Relaxed surfaces of NiPtO3 (R3c)

Miller indices refer to the conventional cell with roughly a = 5.1 Å, c = 13.7 Å. A slab's termination, or an adsorbate's site, needn't be the most stable one. Unless it was free, the lattice is the bulk crystal's, which may come from another functional.

A (01-12) slab (6 Ni, 18 O and 6 Pt atoms, net moment 0.6 μB), relaxed in r2SCAN with the first 10 atoms held:
30
Lattice="5.1193 0 0 0 5.439 0 0 0 23.9154" pbc="T T F"
O 1.778 2.648 10.832
O 0.782 5.367 10.832
Ni 2.56 0.741 11.191
Ni 0 3.461 11.191
O 4.108 1.926 11.947
O 3.571 4.645 11.947
Pt 0 0.325 12.682
Pt 2.56 3.045 12.682
O 1.793 1.19 13.084
O 0.767 3.909 13.084
O 3.31 2.214 7.14
O 4.325 4.981 7.144
Ni 2.646 0.407 7.498
Ni 4.976 3.105 7.466
O 1.014 1.562 8.125
O 1.554 4.298 8.125
Pt 2.554 2.686 8.924
Pt 5.111 5.402 8.924
O 3.321 0.839 9.375
O 4.352 3.556 9.364
O 4.279 0.209 14.467
O 3.4 2.929 14.467
Ni 2.57 1.21 14.991
Ni 5.109 3.93 14.991
O 0.987 2.462 15.785
O 1.572 5.181 15.785
Pt 5.088 0.836 16.45
Pt 2.591 3.554 16.449
O 3.323 1.689 16.754
O 4.357 4.409 16.752

A (11-20) slab (8 Ni, 24 O and 8 Pt atoms), relaxed in r2SCAN:
40
Lattice="5.439 0 0 0.6205 7.4435 0 0 0 23.9208" pbc="T T F"
O 4.946 6.732 7.216
O 2.563 1.883 7.39
O 1.261 4.077 7.457
Pt 3.092 3.732 8.117
Ni 0.907 5.92 8.089
Pt 3.372 7.417 8.054
Ni 0.87 2.331 8.163
O 0.85 0.47 8.799
O 2.947 5.616 8.849
O 4.76 2.993 9.06
O 1.878 2.907 9.797
O 5.696 5.607 9.91
O 3.606 0.425 9.995
Pt 0.022 0.025 10.671
Ni 3.452 2.239 10.69
Pt 0.311 3.72 10.703
Ni 3.759 5.98 10.651
O 3.862 4.141 11.403
O 5.339 1.89 11.47
O 2.263 6.717 11.691
O 4.983 6.717 12.23
O 2.62 1.89 12.451
O 1.143 4.141 12.517
Ni 0.733 2.239 13.231
Pt 3.031 3.72 13.217
Pt 2.741 0.025 13.25
Ni 1.039 5.98 13.27
O 0.886 0.425 13.925
O 2.976 5.607 14.011
O 4.598 2.907 14.124
O 2.04 2.993 14.861
O 3.57 0.47 15.122
O 5.666 5.616 15.072
Ni 3.589 2.331 15.758
Pt 0.372 3.732 15.804
Ni 3.626 5.92 15.832
Pt 0.652 7.417 15.867
O 5.282 1.883 16.53
O 3.98 4.077 16.464
O 2.226 6.732 16.704

A (0001) slab (6 Ni, 18 O and 6 Pt atoms, net moment 1.9 μB), relaxed in r2SCAN with the first 12 atoms held:
30
Lattice="5.1193 0 0 -2.5597 4.4335 0 0 0 27.4568" pbc="T T F"
Ni 0 0 11.215
Pt 0 2.956 11.676
O 1.549 0.008 12.62
O 4.338 1.337 12.62
O 1.793 3.088 12.62
Ni 2.56 1.478 13.498
Pt 0 0 13.959
O 3.327 0.132 14.903
O 1.011 1.486 14.903
O 3.341 2.815 14.903
Ni 0 2.956 15.781
Pt 2.56 1.478 16.242
Pt 0 0 7.726
O 1.896 0.102 8.016
O 4.082 1.591 8.016
O 1.7 2.74 8.016
Ni 0 2.956 8.972
Pt 2.56 1.478 9.327
O 0.765 1.595 10.328
O -1.561 2.974 10.328
O 0.796 4.298 10.328
O -0.756 1.533 17.188
O 1.61 3.012 17.188
O -0.854 4.322 17.188
Ni 0 0 18.302
Pt 0 2.956 18.43
O 0.76 1.43 19.432
O -1.701 3.06 19.432
O 0.941 4.376 19.432
Ni 2.56 1.478 19.768

A (11-23) slab (10 Ni, 30 O and 10 Pt atoms, net moment 2 μB), relaxed in r2SCAN with the first 14 atoms held:
50
Lattice="5.439 0 0 2.4092 8.5334 0 0 0 25.1584" pbc="T T F"
O 5.367 3.083 10.686
Ni 3.461 3.63 11.35
Pt 3.045 0.676 11.575
O 1.19 1.191 12.272
O 1.926 4.209 12.472
Ni 6.18 5.933 12.467
O 2.648 6.793 12.485
O 3.909 2.114 12.719
Pt 5.764 2.979 12.692
O 4.645 4.693 12.706
O 5.367 7.69 12.919
Ni 3.461 8.236 13.583
Pt 3.045 5.283 13.808
O 6.629 5.798 14.505
O 3.621 1.214 6.87
Pt 5.051 0.294 7.541
Pt 2.653 2.481 7.939
O 4.183 3.776 7.869
O 4.959 6.123 8.036
Ni 3.21 5.365 8.099
O 1.67 4.243 8.213
O 1.029 1.336 8.295
O 2.393 7.04 8.455
Ni 5.789 7.467 9.151
Pt 5.449 4.635 9.283
O 3.598 5.12 10.081
Ni 0.782 1.364 10.228
O 2.615 2.197 10.308
O 4.339 8.121 10.254
O 4.636 0.088 10.457
O 6.322 6.032 10.483
Pt 2.721 6.91 10.472
O 4.961 0.283 14.682
Ni 3.837 2.003 14.7
O 5.693 2.908 14.754
O 2.291 0.787 14.89
Pt 5.765 7.594 14.889
O 3.93 6.697 14.959
O 2.925 3.722 15.067
Pt 0.721 1.345 16.018
Ni 6.457 4.45 16.021
O 4.383 1.803 16.895
O 5.679 7.35 16.86
Pt 3.422 3.655 16.984
Ni 3.955 6.55 16.954
O 1.599 2.762 17.133
O 4.916 4.92 17.061
O 2.473 5.376 17.18
O 3.126 8.293 17.316
Ni 4.331 0.033 17.659
